Relaxed structures: amorphous Ni56Ir28P16

A learned potential made each cell by melting and quenching, and DFT then relaxed it at 0 K.

A cell of the glass, with its volume free (28 Ir, 56 Ni and 16 P atoms), relaxed in r2SCAN:
100
Lattice="10.6484 0 0 0 10.6484 0 0 0 10.6484" pbc="T T T"
Ni 7.503 9.927 0.046
Ni 8.127 7.529 0.114
Ni 8.203 1.728 0.164
Ni 2.317 5.027 0.198
Ni 4.24 6.431 0.168
Ir 2.067 7.62 0.364
P 5.347 10.139 0.481
Ni 3.818 3.047 0.619
Ni 10.559 4.746 0.83
Ni 5.854 8.088 0.896
P 8.621 3.636 1.106
Ni 6.335 5.636 1.079
Ni 3.383 9.556 1.087
Ni 0.685 9.65 1.192
Ir 2.067 1.06 1.272
Ni 6.478 3.125 1.412
Ir 10.33 7.266 1.434
Ni 10.375 2.238 1.474
Ni 9.207 0.106 1.614
Ni 6.898 0.64 1.916
Ni 1.778 3.532 2.135
Ir 4.132 5 2.128
Ir 4.487 1.095 2.193
Ni 1.733 5.979 2.336
Ni 7.903 8.743 2.282
Ir 8.489 5.655 2.395
Ni 3.773 7.537 2.394
Ni 5.321 9.464 2.804
P 9.94 9.119 2.871
Ni 1.433 8.265 2.996
Ni 0.482 0.483 3.142
Ir 6.2 7.071 3.248
Ir 8.591 2.935 3.304
P 4.372 3.117 3.273
Ni 6.25 4.48 3.412
Ni 2.899 10.027 3.388
Ni 0.062 4.746 3.481
P 0.355 2.614 3.658
Ni 6.242 2.002 3.85
Ir 8.264 0.161 3.982
Ir 2.557 1.827 3.997
Ni 10.097 7.114 4.088
P 2.704 6.823 4.151
Ni 2.741 4.622 4.258
P 6.752 9.102 4.345
P 7.703 5.771 4.517
Ni 4.638 0.249 4.769
Ni 4.398 8.159 4.784
Ni 10.446 9.648 4.895
Ni 5.503 5.799 5.421
P 2.085 10.392 5.358
Ni 9.936 3.368 5.465
Ni 1.496 8.071 5.471
P 8.463 1.692 5.621
Ir 4.626 3.282 5.56
Ni 0.662 1.333 5.657
Ir 7.28 3.774 5.676
Ni 1.015 5.456 5.672
Ni 7.353 7.552 5.813
Ir 9.228 5.711 6.233
P 9.841 7.963 6.155
Ir 6.317 1.285 6.317
Ni 3.192 6.554 6.295
Ni 5.946 9.503 6.3
P 2.873 4.415 6.525
Ni 3.253 1.344 6.631
Ir 8.521 9.743 6.724
Ir 3.455 9.327 6.853
Ni 1.066 3.352 7.038
Ni 5.237 7.442 7.249
Ir 0.701 9.89 7.355
Ni 7.028 5.528 7.473
Ir 9.651 1.572 7.558
Ni 4.727 5.095 7.613
P 9.635 3.959 7.709
Ir 0.593 7.001 7.709
Ni 5.039 2.546 8.006
Ni 5.019 0.113 8.203
Ni 1.368 1.425 8.299
Ni 8.641 7.347 8.328
Ir 7.494 3.145 8.358
Ni 6.725 8.944 8.502
Ni 7.446 0.663 8.551
P 2.206 8.378 8.555
Ir 2.955 3.764 8.761
Ni 2.964 6.338 8.83
Ni 0.649 4.823 9.003
P 8.812 9.546 9.004
Ir 6.148 6.698 9.4
Ir 4.382 8.663 9.46
Ir 3.342 1.336 9.57
Ni 9.796 3.02 9.696
Ni 10.586 8.528 9.722
Ir 5.486 4.209 9.828
Ni 1.922 10.08 9.816
P 10.08 6.417 9.872
Ir 10.216 0.449 9.957
Ir 8.207 5.096 9.998
Ir 5.826 1.522 10.24
Ni 1.369 2.796 10.386

A cell of the glass, with its volume free (28 Ir, 56 Ni and 16 P atoms), relaxed in r2SCAN:
100
Lattice="10.6193 0 0 0 10.6193 0 0 0 10.6193" pbc="T T T"
Ni 9.911 1.141 0.019
Ni 2.909 9.439 0.045
P 10.451 7.911 0.084
Ir 7.272 0.573 0.366
Ni 3.629 7.17 0.418
Ni 6.134 2.905 0.526
Ni 4.653 0.797 0.766
Ni 1.573 3.174 0.825
Ni 6.042 6.969 0.784
P 10.022 3.09 1.076
Ni 8.722 4.869 1.084
Ir 0.642 9.871 1.058
Ni 5.135 9.087 1.43
Ni 1.416 7.34 1.477
Ir 3.967 3.06 1.571
Ir 2.712 5.246 1.603
Ni 8.042 2.584 1.982
Ni 7.608 8.643 2.022
Ir 2.298 1.092 2.055
Ni 6.424 4.892 2.079
Ni 9.032 0.4 2.204
Ni 0.33 4.763 2.319
Ir 9.613 6.956 2.261
Ni 6.542 0.461 2.719
Ir 2.673 9.115 2.726
P 4.448 0.012 2.816
P 9.856 9.165 2.815
Ni 5.906 2.747 3.041
Ir 4.112 6.942 2.998
P 6.419 7.012 2.973
Ir 10.314 2.358 3.249
Ni 2.037 3.328 3.316
Ni 4.269 4.48 3.525
Ir 8.643 4.456 3.675
Ni 7.98 9.735 4.123
P 1.845 0.101 4.176
Ir 3.826 1.77 4.151
Ir 2.013 5.813 4.207
P 10.319 6.001 4.23
Ir 5.492 8.939 4.176
Ni 0.629 8.079 4.258
Ir 7.856 1.961 4.41
Ni 8.184 7.134 4.405
Ni 6.443 5.436 4.509
Ir 10.229 0.063 4.564
Ni 0.415 4.01 5.015
Ni 5.872 0.694 5.126
Ir 3.108 8.014 5.216
Ir 5.497 3.318 5.454
Ni 2.943 3.655 5.537
Ni 4.204 5.835 5.579
Ni 1.512 1.67 5.74
Ni 3.446 10.447 5.72
Ni 9.698 2.139 5.912
P 7.203 8.668 5.856
Ni 9.54 8.501 6.113
Ir 7.956 4.171 6.242
Ni 9.867 5.985 6.314
Ni 8.143 10.588 6.337
Ni 0.927 9.974 6.559
Ni 1.846 5.184 6.804
Ni 7.691 6.741 6.816
Ir 5.25 7.833 6.821
P 5.981 5.42 6.867
Ir 1.183 7.502 6.892
Ni 4.111 1.81 6.971
Ni 6.899 1.959 6.971
Ni 10.503 3.863 7.318
Ir 5.735 10.417 7.435
P 2.326 0.68 7.667
Ir 4.056 4.356 7.667
Ir 3.053 9.023 7.79
P 9.593 9.765 7.877
Ni 2.043 2.862 7.979
P 8.739 2.856 8.019
Ir 10.574 1.276 8.12
Ni 7.584 8.75 8.274
P 0.419 5.686 8.406
Ni 9.804 7.548 8.543
Ni 8.136 0.765 8.644
Ni 3.835 6.64 8.604
Ir 6.448 3.794 8.692
Ni 8.825 5.156 8.79
Ni 6.331 6.455 8.906
Ni 4.023 0.38 9.095
Ni 0.833 9.596 9.077
P 5.936 1.452 9.22
Ni 1.66 7.384 9.482
Ir 5.056 8.644 9.468
Ni 0.136 3.391 9.622
Ir 2.324 4.863 9.568
Ni 3.992 2.73 9.674
Ir 1.843 1.152 10.052
Ni 9.106 9.518 10.089
Ni 8.362 2.92 10.157
Ni 4.725 4.977 10.542
P 6.985 5.113 10.525
Ni 8.338 7.107 10.498
P 7.008 8.94 10.533
Ni 0.084 5.729 10.612

A cell of the glass, with its volume free (28 Ir, 56 Ni and 16 P atoms), relaxed in r2SCAN:
100
Lattice="10.6567 0 0 0 10.6567 0 0 0 10.6567" pbc="T T T"
Ni 2.096 4.091 0.047
Ni 9.992 1.021 0.121
P 9.684 9.562 0.051
P 9.38 4.002 0.42
Ni 3.807 8.562 0.414
Ni 5.172 5.949 0.595
Ir 4.794 0.289 0.892
Ni 0.135 5.553 0.875
Ir 6.26 8.36 0.857
Ir 0.546 8.202 1.005
Ni 2.668 6.464 1.072
Ir 2.103 10.437 1.169
Ni 8.054 10.16 1.321
Ni 5.579 2.826 1.399
Ni 0.321 2.927 1.431
P 3.857 4.383 1.486
Ir 8.278 2.214 1.63
Ni 2.894 2.311 1.714
Ni 8.996 6.962 1.777
Ni 7.923 4.687 1.919
P 6.887 6.561 2.135
P 6.458 1.012 2.278
Ni 10.499 0.413 2.44
Ni 1.923 4.621 2.48
Ni 4.761 7.382 2.6
Ni 3.634 9.491 2.99
Ir 5.563 4.799 3.054
Ir 0.579 6.73 3.131
P 2.723 7.411 3.143
Ni 9.401 8.949 3.069
Ir 6.192 9.569 3.075
Ni 10.098 4.437 3.249
P 2.298 0.676 3.301
Ni 1.205 9.267 3.339
Ni 4.5 1.237 3.369
P 9.802 2.231 3.378
Ni 1.285 2.602 3.685
Ir 8.248 0.532 3.823
Ni 6.481 2.6 3.781
Ni 3.55 3.557 4.03
Ir 8.919 6.716 4.318
Ni 6.416 6.785 4.3
Ni 7.88 4.403 4.366
Ir 3.841 6.001 4.703
Ni 1.427 4.798 4.845
Ir 0.724 0.557 5.081
Ir 4.817 8.554 5.077
Ir 7.646 8.872 5.07
Ni 3.407 0.274 5.245
Ni 2.189 7.975 5.186
Ir 10.383 8.678 5.33
Ni 6.044 0.207 5.374
P 9.931 5.002 5.387
Ni 9.849 2.705 5.467
Ir 4.875 2.339 5.69
Ni 5.911 4.626 5.687
Ni 7.395 2.169 5.989
Ir 2.311 2.522 6.037
Ni 9 0.311 6.159
Ni 7.336 6.707 6.511
P 3.379 9.233 6.664
Ir 8.257 4.291 6.843
Ir 2.389 5.929 6.817
Ni 4.812 6.731 6.933
Ni 9.992 6.611 7.009
Ni 6.104 8.825 7.21
P 0.081 10.028 7.184
Ni 2.081 0.194 7.327
Ni 4.139 4.096 7.269
Ir 0.386 4.205 7.277
Ni 8.744 8.728 7.286
Ni 4.542 0.528 7.486
Ni 0.208 1.675 7.46
Ir 1.436 8.21 7.629
Ir 7.117 0.338 7.699
Ni 6.053 2.603 8.039
Ir 6.237 5.138 8.259
Ni 8.597 2.42 8.415
P 8.041 6.992 8.512
Ni 3.845 8.408 8.535
Ni 9.388 0.136 8.65
P 2.405 4.463 8.566
Ir 2.606 2.219 8.739
Ir 9.376 5.19 9.132
Ni 1.095 6.045 9.245
Ni 5.823 7.385 9.217
Ni 3.627 6.147 9.33
Ni 10.011 7.753 9.349
Ni 5.494 9.897 9.387
P 4.821 1.465 9.548
Ni 0.866 9.915 9.549
Ni 0.098 3.008 9.554
Ir 7.763 9.094 9.555
Ni 3.203 10.511 9.558
Ir 4.607 3.777 9.923
P 2.091 7.894 9.898
Ni 7.127 1.101 10.09
Ir 7.264 3.682 10.166
Ni 7.537 6.272 10.551
P 1.487 1.654 10.653

A cell of the glass, with its volume free (28 Ir, 56 Ni and 16 P atoms), relaxed in r2SCAN:
100
Lattice="10.645 0 0 0 10.645 0 0 0 10.645" pbc="T T T"
Ir 5.595 1.49 0.128
Ni 0.593 0.024 0.158
P 1.557 6.893 0.214
Ni 2.712 8.839 0.342
Ni 7.923 3.001 0.478
Ir 6.055 4.824 0.597
Ni 7.937 0.607 0.922
P 9.821 1.741 0.862
P 2.493 3.38 0.852
P 8.353 5.195 0.98
Ir 3.69 6.215 1.012
Ni 7.751 7.494 1.024
P 8.936 9.321 1.188
Ni 10.026 3.843 1.502
Ir 0.485 8.452 1.519
Ni 1.416 5.115 1.659
Ni 1.132 1.972 1.805
Ni 4.55 3.097 1.784
Ir 4.524 10.028 1.791
Ni 9.907 6.265 2.187
Ni 5.399 7.666 2.169
Ni 6.935 9.509 2.24
Ni 2.045 10.45 2.22
Ni 10.075 0.1 2.445
Ir 6.197 1.256 2.677
Ni 6.853 3.651 2.67
Ni 8.722 2.124 2.787
Ir 2.909 8.188 2.82
Ir 7.289 6.038 2.943
Ni 4.92 5.18 3.08
Ni 2.562 3.419 3.23
Ni 8.931 8.383 3.157
Ni 3.699 1.268 3.283
P 2.905 5.93 3.265
P 0.262 3.124 3.541
Ni 9.205 4.474 3.748
Ni 0.698 9.115 3.993
Ni 1.205 1.193 4.115
P 10.423 7.175 4.13
Ir 8.064 0 4.331
Ni 5.178 3.041 4.295
Ir 0.961 5.228 4.307
Ir 6.677 8.249 4.297
Ni 5.362 10.375 4.46
P 7.234 2.079 4.667
Ir 2.923 10.003 4.692
Ni 9.532 2.182 5.099
Ni 7.325 4.132 5.051
Ni 3.428 4.754 5.107
P 10.346 0.069 5.208
Ir 8.417 6.508 5.225
Ni 2.431 7.265 5.151
Ir 5.755 6.05 5.335
Ir 3.413 2.087 5.633
Ni 9.339 8.854 5.645
Ni 1.221 3.143 5.702
Ir 4.612 8.398 5.92
Ni 5.875 1.392 6.234
Ni 0.098 6.846 6.227
Ir 9.775 4.465 6.344
Ni 1.158 8.902 6.465
Ir 6.879 9.471 6.623
Ir 1.476 0.688 6.665
Ni 3.973 0.042 6.835
Ni 8.905 0.415 6.848
Ir 5.145 3.765 6.783
Ni 7.905 2.63 7.003
Ni 3.864 6.236 6.984
Ni 1.569 5.141 7.131
Ir 7.359 5.118 7.348
Ni 10.396 2.388 7.486
P 2.855 8.141 7.467
Ni 6.194 7.245 7.701
Ir 8.716 7.521 7.727
Ni 2.134 2.803 8.02
P 3.41 4.483 8.147
P 10.045 5.694 8.253
Ni 4.427 1.8 8.375
Ni 10.511 9.795 8.393
Ir 6.733 0.708 8.506
Ir 4.942 9.183 8.552
P 8.34 9.666 8.579
Ir 0.864 7.412 8.695
Ni 2.426 9.971 8.799
P 0.96 1.058 8.911
Ni 5.273 5.377 8.882
Ni 9.015 3.943 9.011
Ir 6.56 3.24 9.057
Ni 3.392 7.087 9.259
Ir 9.183 1.321 9.364
Ni 7.754 6.094 9.679
Ni 2.045 4.908 9.85
Ni 9.468 8.289 10.046
Ni 0.591 2.908 10.116
Ni 4.098 3.565 10.066
P 4.164 10.446 10.248
Ni 2.708 1.435 10.307
Ir 5.643 7.349 10.322
Ni 6.959 9.461 10.315
Ni 10.305 5.688 10.424

A cell of the glass, with its volume free (28 Ir, 56 Ni and 16 P atoms), relaxed in r2SCAN:
100
Lattice="10.6468 0 0 0 10.6468 0 0 0 10.6468" pbc="T T T"
Ir 5.133 6.493 0.013
Ni 2.67 4.741 0.1
Ni 8.085 6.761 0.147
Ni 1.656 9.648 0.117
Ir 1.538 1.646 0.193
Ni 3.865 8.738 0.298
Ir 10.105 8.367 0.457
Ni 4.022 2.299 0.619
Ir 6.657 2.795 0.672
Ir 5.618 0.134 0.838
P 6.825 5.098 0.94
Ni 0.483 4.056 1.018
P 5.941 8.44 1.035
Ni 8.95 0.143 1.143
P 1.246 6.177 1.238
Ni 9.013 5.086 1.649
Ni 3.36 6.648 1.632
P 2.46 3.262 1.708
Ni 3.231 0.216 1.79
Ni 4.684 4.537 1.832
Ni 9 2.557 1.854
Ni 1.795 8.327 2.151
Ir 0.716 10.633 2.248
P 7.15 1.202 2.327
Ni 6.219 6.77 2.395
P 9.518 9.078 2.627
Ir 4.328 8.78 2.773
Ir 7.217 9.495 2.782
Ir 4.933 1.968 2.943
Ni 7.098 4.172 2.899
Ir 10.332 6.941 2.854
Ir 0.669 2.536 3.055
Ni 1.917 6.096 3.428
Ir 9.254 0.829 3.665
Ni 2.979 3.87 3.744
P 2.389 9.996 3.729
P 8.717 5.54 3.816
P 5.203 4.061 3.937
Ni 4.252 6.232 3.875
Ni 9.143 3.389 4.169
Ni 2.703 1.462 4.291
Ni 8.425 7.8 4.341
Ni 0.153 9.395 4.439
Ni 6.741 0.949 4.464
Ni 0.106 5.077 4.617
Ni 5.743 8.3 4.676
Ni 4.537 10.576 4.676
Ir 6.637 5.951 4.752
Ir 2.734 8.019 4.859
P 1.225 3.334 5.112
Ni 4.757 2.211 5.448
Ni 0.353 1.325 5.542
Ir 6.937 3.405 5.565
Ni 0.471 7.236 5.558
P 8.6 1.848 5.681
Ni 2.236 5.396 5.715
Ir 8.353 9.972 5.675
Ni 4.471 4.655 5.804
Ni 2.151 10.391 5.933
Ni 8.98 5.796 6.094
P 6.104 9.869 6.172
Ni 4.645 6.864 6.45
Ni 2.736 2.964 6.542
Ni 7.169 7.781 6.524
Ni 10.164 3.388 6.583
P 9.389 7.99 6.592
Ni 4.112 9.143 6.638
Ni 0.031 9.759 6.904
Ni 6.691 1.217 6.981
Ni 6.694 5.401 7.139
Ni 2.31 7.294 7.215
Ni 3.947 0.883 7.326
Ni 9.417 1.175 7.506
Ni 0.531 5.652 7.549
Ni 5.174 3.426 7.583
Ir 1.315 1.265 7.87
Ni 7.781 3.184 7.943
P 9.356 4.666 8.146
Ir 2.92 4.99 8.122
Ni 8.41 9.315 8.137
Ni 8.688 6.72 8.343
Ir 2.117 9.445 8.275
P 5.019 5.835 8.402
Ni 0.138 7.947 8.505
Ir 5.876 9.93 8.471
Ni 4.186 7.98 8.705
Ni 6.542 7.534 8.806
Ni 3.08 2.671 8.96
Ni 0.784 3.63 9.042
Ir 5.526 1.784 9.213
Ni 7.012 5.051 9.414
Ir 10.366 10.413 9.413
Ir 7.911 1.026 9.528
Ir 3.556 0.268 9.738
Ni 4.823 4.1 9.876
Ir 2.116 7.155 9.852
Ir 10.381 5.92 10.113
Ir 8.992 3.632 10.161
Ir 7.654 9.168 10.434
P 9.949 1.682 10.631

A cell of the glass, with its volume free (28 Ir, 56 Ni and 16 P atoms), relaxed in r2SCAN:
100
Lattice="10.6234 0 0 0 10.6234 0 0 0 10.6234" pbc="T T T"
P 6.173 1.447 0.149
P 4.121 4.88 0.199
Ni 5.382 9.859 0.158
Ir 1.417 1.138 0.347
Ir 0.039 7.462 0.266
Ni 3.24 2.905 0.362
Ir 6.131 5.946 0.446
Ni 9.826 2.766 0.575
Ir 2.338 6.178 0.794
Ni 8.173 7.614 0.824
Ni 4.017 8.039 1.207
Ni 5.371 3.416 1.34
P 6.207 8.234 1.388
Ni 1.15 9.452 1.366
Ni 7.532 10.134 1.533
P 7.711 4.687 1.63
P 9.563 9.103 1.638
Ir 3.369 10.465 1.556
Ni 9.865 0.661 1.71
P 1.439 2.942 1.896
Ni 0.212 4.973 1.935
Ir 7.735 2.342 2.046
Ni 5.601 0.957 2.136
Ni 4.49 5.766 2.518
Ni 9.984 7.124 2.747
Ir 3.59 2.248 2.769
Ni 6.994 6.58 2.872
P 1.589 6.685 2.871
Ni 1.447 0.838 2.961
Ni 2.416 4.577 2.984
Ir 10.159 2.796 3.175
Ir 2.53 8.683 3.346
Ni 8.095 8.667 3.369
Ir 6.309 4.22 3.496
Ni 8.777 4.991 3.479
Ir 5.234 8.342 3.459
Ni 8.61 0.637 3.701
Ir 10.557 9.547 3.779
Ni 6.478 10.346 3.946
Ni 4.111 10.621 3.933
Ir 0.427 5.534 4.531
Ir 5.67 1.974 4.603
Ni 1.898 2.738 4.585
Ni 2.903 6.375 4.649
Ni 8.108 2.8 4.68
Ni 4.053 4.066 4.737
Ir 5.414 6.258 4.888
Ni 10.489 1.193 5.073
Ir 9.215 7.295 5.138
Ir 2.031 10.532 5.365
P 3.571 1.741 5.486
Ni 1.106 7.966 5.489
Ni 3.789 8.524 5.631
P 9.101 9.663 5.573
P 0.186 3.437 5.678
Ni 6.945 8.719 5.736
Ni 9.036 4.663 5.871
Ir 7.556 0.738 6.02
Ni 6.558 4.116 5.976
Ni 5.223 10.439 6.129
Ni 2.011 4.631 6.293
Ir 7.397 6.354 6.506
P 4.185 5.195 6.688
Ni 1.374 1.913 6.909
Ni 9.421 2.338 6.9
Ni 4.661 2.962 6.979
Ni 0.038 6.222 7.013
Ni 10.611 10.337 7.022
P 2.171 9.134 7.145
Ni 5.182 7.268 7.264
Ir 2.641 6.857 7.372
Ni 3.492 0.844 7.475
Ni 8.77 8.595 7.528
Ir 7.186 2.676 7.899
P 6.488 8.928 7.913
Ni 0.381 3.921 8.063
Ni 8.636 0.391 8.171
Ni 8.586 4.943 8.18
Ir 5.826 4.973 8.354
Ni 0.508 8.328 8.363
Ir 5.967 0.471 8.525
Ir 4.104 9.146 8.478
Ir 3.08 4.261 8.721
Ni 1.724 10.376 8.847
P 2.22 2.155 8.925
P 9.638 6.828 8.873
Ni 10.617 1.59 8.955
Ir 7.352 7.045 9.024
P 9.147 3.117 9.138
Ni 1.167 5.989 9.163
Ni 5.123 2.792 9.454
Ni 4.066 6.691 9.501
Ni 7.636 9.454 9.78
Ni 3.743 0.747 9.869
Ir 10.121 9.99 10.031
Ni 2.323 8.352 10.094
Ni 8.258 1.166 10.344
Ni 7.291 3.549 10.332
Ni 1.135 3.96 10.517
Ir 9.3 5.177 10.62
